Relaxed surfaces of LaIr3B (R3m)

Miller indices refer to the conventional cell with roughly a = 5.5 Å, c = 53.8 Å. A slab's termination, or an adsorbate's site, needn't be the most stable one. Unless it was free, the lattice is the bulk crystal's, which may come from another functional.

A (0001) slab with N added as an adsorbate (12 B, 36 Ir, 12 La and 1 N atoms), relaxed in RPBE with the first 51 atoms held:
61
Lattice="5.5771 0 0 0 9.6598 0 0 0 33.7729" pbc="T T F"
Ir 0 9.596 6.644
La 2.789 1.182 7.064
La 0 6.841 7.093
Ir 0 1.591 8.893
Ir 1.398 4.045 8.908
Ir 4.179 4.045 8.908
Ir 2.789 6.413 8.885
Ir 1.374 8.845 8.926
Ir 4.204 8.845 8.926
B 0 3.22 10.329
B 2.789 8.05 10.329
B 0 0 10.38
B 2.789 4.83 10.38
La 2.789 1.61 10.49
La 0 6.44 10.49
Ir 0 1.615 11.934
Ir 1.39 4.022 11.934
Ir 4.187 4.022 11.934
Ir 2.789 6.445 11.934
Ir 1.399 8.852 11.934
Ir 4.178 8.852 11.934
Ir 0 0 14.084
La 2.789 1.61 14.091
Ir 0 3.22 14.091
Ir 2.789 4.83 14.084
La 0 6.44 14.091
Ir 2.789 8.05 14.091
Ir 0 1.611 16.292
Ir 1.394 4.025 16.292
Ir 4.184 4.025 16.292
Ir 2.789 6.441 16.292
Ir 1.395 8.854 16.292
Ir 4.182 8.854 16.292
La 2.789 1.61 17.649
La 0 6.44 17.649
B 0 0 17.786
B 0 3.22 17.796
B 2.789 4.83 17.786
B 2.789 8.05 17.796
Ir 0 1.606 19.323
Ir 1.398 4.027 19.323
Ir 4.179 4.027 19.323
Ir 2.789 6.436 19.323
Ir 1.391 8.857 19.323
Ir 4.186 8.857 19.323
B 0 0 20.948
La 2.789 1.61 20.916
B 0 3.22 20.895
B 2.789 4.83 20.948
La 0 6.44 20.916
B 2.789 8.05 20.895
Ir 1.4 8.834 22.327
Ir 4.182 8.832 22.347
Ir 0.004 1.637 22.373
Ir 1.355 4.021 22.375
Ir 4.178 4.011 22.423
Ir 2.779 6.444 22.369
La 5.396 6.057 24.208
La 3.041 1.784 24.428
Ir 0.236 3.084 24.603
N 1.203 2.591 25.973

A (0001) slab with N added as an adsorbate (12 B, 36 Ir, 12 La and 1 N atoms), relaxed in RPBE with the first 51 atoms held:
61
Lattice="5.5771 0 0 0 9.6598 0 0 0 33.7729" pbc="T T F"
Ir 0 3.275 6.64
La 2.789 2.152 6.95
La 0 5.977 7.012
Ir 0 1.63 8.917
Ir 1.376 4.031 8.929
Ir 4.201 4.031 8.929
Ir 2.789 6.459 8.894
Ir 1.404 8.838 8.938
Ir 4.173 8.838 8.938
B 0 0 10.325
B 2.789 4.83 10.325
La 2.789 1.61 10.357
B 0 3.22 10.378
La 0 6.44 10.357
B 2.789 8.05 10.378
Ir 0 1.606 11.95
Ir 1.398 4.027 11.95
Ir 4.179 4.027 11.95
Ir 2.789 6.436 11.95
Ir 1.391 8.857 11.95
Ir 4.186 8.857 11.95
B 0 0 13.487
B 0 3.22 13.477
B 2.789 4.83 13.487
B 2.789 8.05 13.477
La 2.789 1.61 13.623
La 0 6.44 13.623
Ir 0 1.611 14.981
Ir 1.394 4.025 14.981
Ir 4.184 4.025 14.981
Ir 2.789 6.441 14.981
Ir 1.395 8.854 14.981
Ir 4.182 8.854 14.981
Ir 0 0 17.189
La 2.789 1.61 17.182
Ir 0 3.22 17.182
Ir 2.789 4.83 17.189
La 0 6.44 17.182
Ir 2.789 8.05 17.182
Ir 0 1.615 19.339
Ir 1.39 4.022 19.339
Ir 4.187 4.022 19.339
Ir 2.789 6.445 19.339
Ir 1.399 8.852 19.339
Ir 4.178 8.852 19.339
La 2.789 1.61 20.783
La 0 6.44 20.783
B 0 0 20.893
B 0 3.22 20.944
B 2.789 4.83 20.893
B 2.789 8.05 20.944
Ir 0.004 1.594 22.395
Ir 1.401 4.033 22.361
Ir 4.186 4.048 22.377
Ir 2.767 6.431 22.382
Ir 1.36 8.844 22.393
Ir 4.168 8.859 22.419
La 5.415 6.672 24.1
La 2.97 1.477 24.331
Ir 0.213 0.121 24.566
N 1.103 0.614 25.973

A (0001) slab (12 B, 36 Ir and 12 La atoms), relaxed in RPBE with the first 51 atoms held:
60
Lattice="5.5771 0 0 0 9.6598 0 0 0 33.7729" pbc="T T F"
Ir 0 9.596 6.644
La 2.789 1.182 7.064
La 0 6.841 7.093
Ir 0 1.591 8.893
Ir 1.398 4.045 8.908
Ir 4.179 4.045 8.908
Ir 2.789 6.413 8.885
Ir 1.374 8.845 8.926
Ir 4.204 8.845 8.926
B 0 3.22 10.329
B 2.789 8.05 10.329
B 0 0 10.38
B 2.789 4.83 10.38
La 2.789 1.61 10.49
La 0 6.44 10.49
Ir 0 1.615 11.934
Ir 1.39 4.022 11.934
Ir 4.187 4.022 11.934
Ir 2.789 6.445 11.934
Ir 1.399 8.852 11.934
Ir 4.178 8.852 11.934
Ir 0 0 14.084
La 2.789 1.61 14.091
Ir 0 3.22 14.091
Ir 2.789 4.83 14.084
La 0 6.44 14.091
Ir 2.789 8.05 14.091
Ir 0 1.611 16.292
Ir 1.394 4.025 16.292
Ir 4.184 4.025 16.292
Ir 2.789 6.441 16.292
Ir 1.395 8.854 16.292
Ir 4.182 8.854 16.292
La 2.789 1.61 17.649
La 0 6.44 17.649
B 0 0 17.786
B 0 3.22 17.796
B 2.789 4.83 17.786
B 2.789 8.05 17.796
Ir 0 1.606 19.323
Ir 1.398 4.027 19.323
Ir 4.179 4.027 19.323
Ir 2.789 6.436 19.323
Ir 1.391 8.857 19.323
Ir 4.186 8.857 19.323
B 0 0 20.948
La 2.789 1.61 20.916
B 0 3.22 20.895
B 2.789 4.83 20.948
La 0 6.44 20.916
B 2.789 8.05 20.895
Ir 1.373 4.034 22.343
Ir 4.201 4.032 22.338
Ir 1.404 8.837 22.334
Ir 4.175 8.837 22.335
Ir 5.575 1.631 22.358
Ir 2.786 6.46 22.381
La 2.794 2.156 24.315
La 5.555 5.986 24.257
Ir 5.566 3.282 24.634
